Relaxed structures: Fd-3m YPt2(110) on Imm2 Cu2SnTe3(010)

2 cells of YPt2(110) on 3 of Cu2SnTe3(010), with [001] along [10-1]; the film is strained by −1.3% and −3.1% in the plane and +2.2% along its normal. The learned potential PET-MAD placed the film on the substrate, for up to three pairs of terminations. DFT then relaxed up to 6 Å on each side of the interface, with the rest of the substrate held and the rest of the film rigid, and the same atoms of each slab alone.

The interface (12 Cu, 40 Pt, 6 Sn, 18 Te and 20 Y atoms), relaxed in r2SCAN+rVV10:
96
Lattice="4.3494 6.0386 0 -8.6988 6.0386 0 0 0 40.32" pbc="T T F"
Te -2.185 4.525 7.459
Te 2.164 4.525 7.459
Te -2.185 10.563 7.459
Cu -4.359 5.583 8.168
Cu -0.01 5.583 8.168
Cu -4.359 11.622 8.168
Te -0.007 1.366 9.908
Sn -2.182 3.203 9.862
Sn 2.167 3.203 9.862
Te -4.356 7.404 9.908
Te -0.007 7.404 9.908
Sn -2.182 9.242 9.862
Cu 0 0.004 12.094
Cu -4.349 6.043 12.094
Cu 0 6.043 12.094
Te -6.524 4.703 12.214
Te -2.175 4.703 12.214
Te 2.175 4.703 12.214
Cu -2.108 2.848 13.944
Cu -2.041 8.805 13.883
Te 0.177 1.81 13.979
Te 0.119 7.521 14.112
Te -4.288 7.682 14.168
Cu -6.317 9.235 14.332
Sn -4.775 11.418 15.177
Te -6.412 4.536 15.806
Te -2.323 4.381 16.037
Sn -4.374 6.374 16.718
Sn -0.244 6.418 16.716
Te 1.556 4.185 17.061
Cu -1.761 2.685 17.812
Cu -6.478 5.658 18.24
Te -0.025 0.941 18.256
Te -3.168 9.242 18.522
Cu -5.344 10.634 18.878
Y -2.11 5.151 19.166
Te 0.435 8.431 19.265
Pt 0.251 3.596 19.395
Pt -4.46 6.691 19.388
Pt 0.108 6.029 20.728
Y -6.906 7.557 20.738
Pt -2.17 7.508 20.823
Y -1.567 1.535 20.913
Y -5.607 4.405 20.855
Pt -4.358 9.074 20.897
Pt 2.244 4.577 21.189
Pt -4.076 11.384 22.023
Pt -0.085 3.759 22.11
Pt -4.373 6.763 22.166
Pt -0.063 8.111 22.358
Y -1.81 5.756 23.142
Pt 0.068 1.493 23.5
Pt -2.182 2.868 23.62
Pt -4.387 4.439 23.575
Y -5.982 9.011 23.625
Y -2.683 9.003 23.564
Pt -6.468 6.048 23.654
Y 1.56 6.009 23.663
Pt 0.009 3.762 24.884
Pt -4.251 6.752 24.902
Pt -4.336 11.324 24.913
Pt 0.042 8.336 25.065
Y -1.611 1.458 26.311
Y -5.96 4.477 26.311
Y -2.685 4.521 26.31
Pt 2.201 4.497 26.31
Pt 0.027 6.008 26.313
Y -7.034 7.54 26.31
Pt -2.148 7.516 26.31
Pt -4.322 9.027 26.313
Pt 0.01 3.707 27.609
Pt -4.339 6.726 27.609
Pt -0.01 8.233 27.749
Pt -4.36 11.253 27.749
Pt -0.003 1.475 29.03
Pt -2.159 3.018 29.003
Pt -4.353 4.494 29.03
Pt -6.509 6.037 29.003
Y -1.614 6.003 28.995
Y 1.685 6.092 29.041
Y -5.963 9.022 28.995
Y -2.665 9.112 29.041
Pt 0.05 3.794 30.296
Pt -4.299 6.813 30.296
Pt 0.279 8.588 30.817
Pt -4.071 11.607 30.817
Pt 2.282 4.567 31.508
Pt -2.067 7.587 31.508
Pt 0.092 6.096 31.568
Pt -4.257 9.116 31.568
Y -1.625 1.422 31.93
Y -5.974 4.442 31.93
Y -2.534 4.718 31.979
Y -6.884 7.737 31.979
Pt -0.136 3.525 32.914
Pt -4.486 6.544 32.914

The strained slab of Fd-3m YPt2(110) alone (40 Pt and 20 Y atoms), relaxed in r2SCAN+rVV10:
60
Lattice="4.3494 6.0386 0 -8.6988 6.0386 0 0 0 26.88" pbc="T T F"
Pt -0.048 3.558 6.847
Pt -4.399 6.578 6.847
Y -1.543 1.443 7.841
Y -5.893 4.464 7.847
Y -2.47 4.718 7.826
Y -6.821 7.737 7.829
Pt 0.164 6.12 8.137
Pt -4.186 9.137 8.139
Pt 2.335 4.569 8.241
Pt -2.013 7.59 8.242
Pt 0.344 8.605 8.861
Pt -4.009 11.623 8.863
Pt 0.084 3.833 9.448
Pt -4.262 6.849 9.448
Pt -0.147 1.472 10.658
Pt -2.194 3.179 10.728
Pt -4.498 4.49 10.66
Y 1.66 6.128 10.728
Pt -6.543 6.199 10.724
Y -2.69 9.146 10.731
Y -1.62 6.051 10.787
Y -5.97 9.072 10.787
Pt 0.019 8.264 12.031
Pt -4.33 11.285 12.031
Pt 0.039 3.699 12.108
Pt -4.311 6.718 12.108
Y -1.597 1.458 13.467
Y -5.947 4.477 13.467
Y -2.672 4.521 13.466
Pt 2.214 4.497 13.466
Pt 0.04 6.008 13.47
Y -7.021 7.54 13.466
Pt -2.135 7.516 13.466
Pt -4.309 9.027 13.47
Pt 0.023 3.707 14.765
Pt -4.326 6.726 14.765
Pt 0.003 8.233 14.905
Pt -4.347 11.253 14.905
Pt 0.01 1.475 16.186
Pt -2.146 3.018 16.159
Pt -4.34 4.494 16.186
Pt -6.496 6.037 16.159
Y -1.601 6.002 16.152
Y 1.698 6.092 16.197
Y -5.95 9.022 16.152
Y -2.652 9.111 16.197
Pt 0.063 3.794 17.453
Pt -4.286 6.813 17.453
Pt 0.292 8.587 17.974
Pt -4.058 11.607 17.974
Pt 2.295 4.567 18.665
Pt 0.105 6.096 18.724
Pt -2.054 7.586 18.665
Pt -4.244 9.115 18.724
Y -1.611 1.422 19.086
Y -5.961 4.441 19.086
Y -2.521 4.718 19.135
Y -6.871 7.737 19.135
Pt -0.123 3.524 20.071
Pt -4.473 6.544 20.071

The interface (12 Cu, 40 Pt, 6 Sn, 18 Te and 20 Y atoms), relaxed in r2SCAN+rVV10:
96
Lattice="4.3494 6.0386 0 -8.6988 6.0386 0 0 0 38.4" pbc="T T F"
Te -2.185 4.525 6.747
Te 2.164 4.525 6.747
Te -2.185 10.563 6.747
Cu -4.359 5.583 7.456
Cu -0.01 5.583 7.456
Cu -4.359 11.622 7.456
Te -0.007 1.366 9.196
Sn -2.182 3.203 9.151
Sn 2.167 3.203 9.151
Te -4.356 7.404 9.196
Te -0.007 7.404 9.196
Sn -2.182 9.242 9.151
Cu 0 0.004 11.383
Cu -4.349 6.043 11.383
Cu 0 6.043 11.383
Te -6.524 4.703 11.502
Te -2.175 4.703 11.502
Te 2.175 4.703 11.502
Te -4.344 7.841 13.147
Te -0.061 1.723 13.211
Cu -2.031 8.92 13.319
Cu 2.12 2.989 13.42
Cu -2.227 3.06 13.452
Te 0.102 7.572 13.54
Sn -4.471 11.877 15.216
Sn -4.383 6.273 15.379
Te -2.153 10.347 15.479
Te -2.124 4.618 15.582
Te 2.063 4.077 15.843
Sn 0.094 6.314 16.249
Te -0.56 1.845 17.041
Te -4.163 3.013 17.931
Te -4.658 7.321 18
Cu -2.257 10.339 18.033
Cu 1.799 2.529 18.054
Cu -1.885 4.749 18.403
Y 2.403 5.454 18.938
Pt -0.182 6.724 19.107
Pt -4.226 9.662 19.395
Pt -4.583 5.07 19.506
Pt -0.3 1.803 19.577
Pt -0.069 4.405 20.408
Y -1.788 8.789 20.535
Y -7.301 5.953 20.594
Y -2.702 2.711 20.718
Pt -6.566 8.981 20.655
Pt -2.272 5.847 20.767
Pt -4.515 7.323 20.975
Pt -0.071 6.669 21.969
Pt -4.375 9.664 22.112
Pt -0.024 2.289 22.155
Pt -4.32 5.006 22.166
Y 1.747 4.689 22.923
Y -1.595 4.4 23.445
Pt -4.403 11.988 23.432
Y -2.793 7.428 23.46
Y -6.088 7.462 23.46
Pt 2.116 7.537 23.482
Pt -0.186 8.853 23.519
Pt -2.23 10.508 23.455
Pt -0.024 2.103 24.826
Pt -4.373 5.123 24.826
Pt -0.021 6.63 24.826
Pt -4.371 9.649 24.826
Y -2.735 2.878 26.204
Pt -0.024 4.367 26.207
Y -7.085 5.898 26.204
Pt -2.198 5.878 26.203
Y 2.688 5.854 26.204
Pt -4.373 7.386 26.207
Pt -6.547 8.897 26.203
Y -1.661 8.873 26.204
Pt -0.016 2.109 27.59
Pt -4.366 5.128 27.59
Pt -0.028 6.627 27.589
Pt -4.378 9.646 27.589
Y -1.658 4.324 28.844
Y 1.622 4.397 28.846
Y -6.008 7.343 28.844
Y -2.727 7.416 28.846
Pt 2.154 7.378 28.923
Pt -0.014 8.897 28.92
Pt -2.195 10.397 28.923
Pt -4.363 11.916 28.92
Pt 0.154 6.877 30.645
Pt -4.196 9.897 30.645
Pt -0.211 1.843 30.663
Pt -4.56 4.863 30.663
Pt -0.024 4.364 31.289
Pt -2.201 5.867 31.262
Pt -4.374 7.383 31.289
Pt -6.55 8.887 31.262
Y -2.648 2.991 31.676
Y 2.597 5.726 31.684
Y -6.998 6.011 31.676
Y -1.753 8.746 31.684

The strained slab of Fd-3m YPt2(110) alone (40 Pt and 20 Y atoms), relaxed in r2SCAN+rVV10:
60
Lattice="4.3494 6.0386 0 -8.6988 6.0386 0 0 0 25.6" pbc="T T F"
Pt -0.244 1.811 6.713
Pt -4.593 4.83 6.713
Pt 0.163 6.957 6.714
Pt -4.186 9.977 6.714
Y -2.681 2.985 7.789
Pt -0.04 4.383 7.847
Y 2.601 5.783 7.788
Y -7.03 6.005 7.789
Pt -4.39 7.402 7.847
Y -1.748 8.803 7.788
Pt -2.213 5.895 7.918
Pt -6.563 8.914 7.918
Pt -0.003 2.211 9.329
Pt -4.352 5.23 9.329
Pt -0.072 6.554 9.329
Pt -4.421 9.573 9.329
Pt 2.134 7.411 10.636
Pt -0.048 8.911 10.609
Pt -2.216 10.43 10.636
Pt -4.397 11.931 10.609
Y -1.687 4.361 10.675
Y 1.607 4.408 10.674
Y -6.036 7.38 10.675
Y -2.743 7.427 10.674
Pt -0.038 2.119 12.026
Pt -4.388 5.138 12.026
Pt -0.036 6.645 12.026
Pt -4.385 9.665 12.026
Y -2.75 2.894 13.404
Pt -0.039 4.383 13.406
Y -7.099 5.913 13.404
Pt -2.212 5.894 13.403
Y 2.673 5.87 13.403
Pt -4.388 7.402 13.406
Pt -6.562 8.913 13.403
Y -1.676 8.889 13.403
Pt -0.031 2.124 14.79
Pt -4.38 5.144 14.79
Pt -0.043 6.643 14.788
Pt -4.392 9.662 14.788
Y -1.673 4.339 16.043
Y 1.608 4.412 16.045
Y -6.022 7.359 16.043
Y -2.742 7.432 16.045
Pt 2.14 7.394 16.123
Pt -0.028 8.913 16.119
Pt -2.21 10.413 16.123
Pt -4.378 11.932 16.119
Pt 0.139 6.893 17.845
Pt -4.21 9.912 17.845
Pt -0.226 1.859 17.863
Pt -4.575 4.878 17.863
Pt -0.039 4.38 18.488
Pt -2.216 5.883 18.462
Pt -4.388 7.399 18.488
Pt -6.565 8.902 18.462
Y -2.663 3.007 18.876
Y 2.582 5.742 18.883
Y -7.013 6.026 18.876
Y -1.767 8.761 18.883

The interface (12 Cu, 40 Pt, 6 Sn, 18 Te and 20 Y atoms), relaxed in r2SCAN+rVV10:
96
Lattice="4.3494 6.0386 0 -8.6988 6.0386 0 0 0 40.32" pbc="T T F"
Te -2.185 4.525 7.32
Te 2.164 4.525 7.32
Te -2.185 10.563 7.32
Cu -4.359 5.583 8.028
Cu -0.01 5.583 8.028
Cu -4.359 11.622 8.028
Sn -2.182 3.203 9.723
Sn 2.167 3.203 9.723
Sn -2.182 9.242 9.723
Te -0.007 1.366 9.768
Te -4.356 7.404 9.768
Te -0.007 7.404 9.768
Cu 0 0.004 11.955
Cu -4.349 6.043 11.955
Cu 0 6.043 11.955
Te -6.524 4.703 12.075
Te -2.175 4.703 12.075
Te 2.175 4.703 12.075
Te -0.018 1.694 13.807
Te 0.008 7.786 13.848
Te -4.332 7.636 13.942
Cu -6.498 8.982 13.944
Cu -2.158 3.052 14.036
Cu -2.207 9.045 13.986
Te -6.558 4.573 16.083
Sn 0.036 6.145 16.081
Te 2.216 4.318 16.193
Sn -0.051 0.449 16.326
Te -2.186 4.432 16.305
Sn -4.355 6.493 16.553
Cu -2.038 9.202 18.145
Te 0.182 8.026 18.264
Cu 1.105 3.931 18.389
Cu -1.349 4.214 18.69
Te 0.027 0.864 19.421
Te -4.178 8.586 19.381
Pt 0.111 3.352 20.559
Y -1.532 7.529 20.776
Y -2.576 1.924 20.895
Y 2.722 4.67 20.868
Y -6.842 4.793 20.876
Pt -4.239 6.271 20.982
Pt -2.101 4.751 21.113
Pt -6.487 7.753 21.074
Pt -4.414 3.956 22.072
Pt 0.257 5.501 22.051
Pt -4.274 8.607 22.224
Pt -0.087 1.256 22.312
Pt 0.07 7.762 23.46
Pt -4.177 10.921 23.464
Y -5.934 6.283 23.643
Pt -2.105 9.276 23.621
Y -1.608 3.315 23.683
Y 1.683 3.299 23.664
Pt 2.243 6.25 23.685
Y -2.684 6.368 23.655
Pt -4.273 3.999 24.939
Pt 0.002 5.574 24.938
Pt 0.043 0.992 25.014
Pt -4.329 8.661 24.966
Pt 0.04 3.299 26.332
Pt -2.134 4.81 26.329
Y 2.752 4.787 26.329
Pt -4.309 6.319 26.332
Pt -6.483 7.83 26.329
Y -1.597 7.806 26.329
Y 1.678 7.849 26.329
Y -2.671 10.869 26.329
Pt 0.043 1.033 27.709
Pt -4.306 4.052 27.709
Pt 0.041 5.565 27.709
Pt -4.309 8.584 27.709
Y -1.608 3.268 29.078
Y 1.687 3.332 29.077
Y -5.957 6.287 29.078
Pt 2.212 6.333 29.071
Y -2.663 6.351 29.077
Pt 0.027 7.828 29.1
Pt -2.137 9.352 29.071
Pt -4.323 10.847 29.1
Pt 0.054 1.089 30.386
Pt -4.295 4.109 30.386
Pt 0.03 5.505 30.38
Pt -4.319 8.525 30.38
Pt 0.036 3.3 31.824
Pt -2.134 4.816 31.754
Pt -4.313 6.32 31.824
Pt -6.483 7.835 31.754
Y -2.596 1.911 32.024
Y 2.671 4.695 32.022
Y -6.945 4.93 32.024
Y -1.678 7.714 32.022
Pt -0.151 0.762 33.018
Pt -4.5 3.781 33.018
Pt 0.223 5.848 33.013
Pt -4.126 8.867 33.013

The strained slab of Fd-3m YPt2(110) alone (40 Pt and 20 Y atoms), relaxed in r2SCAN+rVV10:
60
Lattice="4.3494 6.0386 0 -8.6988 6.0386 0 0 0 25.6" pbc="T T F"
Y -2.54 1.954 6.776
Y 2.72 4.693 6.776
Y -6.889 4.974 6.774
Y -1.629 7.712 6.775
Pt 0.073 3.316 7.023
Pt -4.277 6.335 7.023
Pt -2.091 4.843 7.082
Pt -6.44 7.863 7.082
Pt -0.07 0.84 7.822
Pt -4.421 3.859 7.82
Pt 0.267 5.795 7.777
Pt -4.081 8.815 7.775
Y 1.608 3.374 9.539
Y -5.965 6.398 9.55
Y -2.741 6.394 9.538
Pt 2.154 6.615 9.468
Pt -0.24 7.821 9.451
Pt -2.196 9.634 9.468
Pt -4.59 10.839 9.45
Y -1.616 3.379 9.55
Pt 0.085 1.035 10.792
Pt -4.265 4.055 10.791
Pt 0.076 5.576 10.803
Pt -4.273 8.595 10.803
Pt 0.066 3.31 12.195
Pt -2.107 4.821 12.191
Y 2.778 4.797 12.191
Pt -4.283 6.329 12.195
Pt -6.457 7.84 12.191
Y -1.571 7.817 12.191
Y 1.704 7.86 12.192
Y -2.645 10.879 12.192
Pt 0.069 1.044 13.571
Pt -4.28 4.063 13.571
Pt 0.067 5.576 13.571
Pt -4.283 8.595 13.571
Y -1.582 3.279 14.94
Y 1.713 3.343 14.939
Y -5.931 6.298 14.94
Pt 2.238 6.344 14.933
Y -2.637 6.362 14.939
Pt -2.111 9.363 14.933
Pt 0.053 7.839 14.962
Pt -4.297 10.858 14.962
Pt 0.08 1.1 16.248
Pt -4.269 4.119 16.248
Pt 0.056 5.516 16.242
Pt -4.293 8.536 16.242
Pt -2.108 4.827 17.616
Pt -6.457 7.846 17.616
Pt 0.062 3.311 17.686
Pt -4.287 6.331 17.686
Y -2.57 1.922 17.886
Y 2.697 4.705 17.884
Y -6.919 4.941 17.886
Y -1.652 7.725 17.884
Pt -0.125 0.772 18.88
Pt -4.474 3.792 18.88
Pt 0.249 5.859 18.876
Pt -4.1 8.878 18.876
